Relaxed structures from a DFT study of these cases:
- the reaction AcOH → OAc* + H* (by O-H scission, opening one of the surface's Si-O bonds; AcOH = acetic acid) on amorphous SiO2 with 4.1 OH per nm²
- the reaction OH* + AcOH → OAc* + H2O (AcOH = acetic acid) on amorphous SiO2 with 4.1 OH per nm²
- acetic acid adsorbed on amorphous SiO2 with 4.1 OH per nm²

They can include metastable forms and reference structures, such as a clean host or a free molecule. Learned potentials proposed many of the starting structures, and made any amorphous part.

A slab (C2H16O62Si29), relaxed in r2SCAN+rVV10 with the first 34 atoms held:
109
Lattice="12.0481 0 0 -0.1842 12.0409 0 0 0 30" pbc="T T F"
H 6.495 8.504 6
H 1.397 2.37 6.221
H 5.891 4.253 6.189
H 11.44 11.547 6.236
O 0.269 11.59 6.618
O 0.771 2.226 6.933
O 8.161 3.645 7.092
H 10.634 4.226 7.212
Si 6.606 3.958 7.436
Si 6.571 8.685 7.449
Si 0.771 0.764 7.654
O 7.192 10.182 7.744
H 2.94 4.14 7.884
Si 9.444 3.98 8.027
O 5.941 2.668 8.148
O 7.549 7.546 8.092
O 5.076 8.57 8.086
O 2.237 0.405 8.21
O 6.488 5.182 8.481
O 9.145 0.083 8.704
O 11.695 0.874 8.784
O 9.067 5.368 8.81
O 3.884 10.753 8.875
O 9.703 2.679 8.951
Si 7.654 6.183 8.968
Si 7.948 10.878 9
Si 3.326 0.06 9.346
Si 10.2 1.178 9.301
Si 4.285 9.267 9.312
O 8.806 9.659 9.647
O 2.968 8.441 9.835
O 6.863 11.426 10.101
O 5.329 9.28 10.562
O 2.308 11.819 10.685
Si 3.009 4.304 9.305
O 3.025 5.902 9.435
O 4.457 1.167 9.646
Si 5.33 2.521 9.641
O 1.78 3.551 10.034
O 4.363 3.754 9.987
O 7.325 6.416 10.537
Si 2.956 7.007 10.582
O 6.515 2.615 10.724
O 10.308 1.14 10.92
Si 9.158 9.505 11.254
O 11.691 3.324 11.362
O 1.636 6.665 11.445
Si 1.254 3.227 11.529
O 4.276 7.024 11.522
O 8.96 3.269 11.648
O 9.014 7.969 11.685
Si 7.069 11.556 11.704
Si 10.389 2.503 11.833
O 10.604 10.002 11.803
Si 7.548 2.514 11.948
Si 5.021 8.417 11.927
Si 7.685 7.077 11.959
Si 1.929 0.239 12.115
O 7.904 0.936 12.092
O 1.868 1.852 12.104
O 8.096 10.38 12.09
H 0.372 8.581 12.158
O 0.224 11.84 12.411
O 6.466 8.012 12.514
O 1.776 4.328 12.581
O 5.797 11.402 12.688
Si 1.464 5.878 12.848
O 1.086 8.772 12.773
O 4.034 9.223 12.91
Si 11.087 10.96 13.038
O 8.017 6.047 13.151
O 2.724 11.614 13.213
O 10.636 2.233 13.401
O 6.95 2.992 13.363
O -0.031 6.061 13.416
O 9.864 11.798 13.699
O 2.624 6.446 13.886
Si 3.373 10.304 13.926
Si 0.802 9.079 14.344
O 11.653 10.172 14.346
Si 5.903 11.459 14.342
Si 10.071 1.189 14.497
H 8.032 10.775 14.532
O 9.924 7.13 14.615
Si 8.448 6.446 14.678
O 6.122 0.945 14.822
Si 7.098 2.231 14.81
Si 11.425 6.596 14.837
O 2.231 9.621 14.857
O 7.152 10.555 14.863
O 4.556 10.786 14.909
O 8.612 1.647 14.968
C 2.814 5.931 15.125
H 4.904 6.338 15.097
H 7.248 8.34 15.086
O 0.336 7.838 15.262
O 7.378 7.427 15.374
O 8.537 5.085 15.566
O 2.022 5.158 15.615
O 11.033 1.133 15.789
C 4.052 6.444 15.769
H 11.612 0.379 15.912
O 6.66 3.188 16.014
H 9.41 4.919 15.957
O 11.325 5.437 15.964
H 3.928 7.515 15.954
H 7.213 3.984 16.087
H 0.109 4.973 16.134
H 4.235 5.926 16.704
